Relaxed surfaces of Al7Ga2 (R-3m)

Miller indices refer to the conventional cell with roughly a = 2.8 Å, c = 62.9 Å. A slab's termination, or an adsorbate's site, needn't be the most stable one. Unless it was free, the lattice is the bulk crystal's, which may come from another functional.

A (0001) slab (Al7Ga2), relaxed in r2SCAN:
9
Lattice="2.8418 0 0 -1.4209 2.461 0 0 0 32.272" pbc="T T F"
Ga 0 0 6.916
Al 1.421 0.82 9.268
Al 0 1.641 11.556
Al 0 0 13.849
Al 1.421 0.82 16.136
Al 0 1.641 18.423
Al 0 0 20.716
Al 1.421 0.82 23.004
Ga 0 1.641 25.356
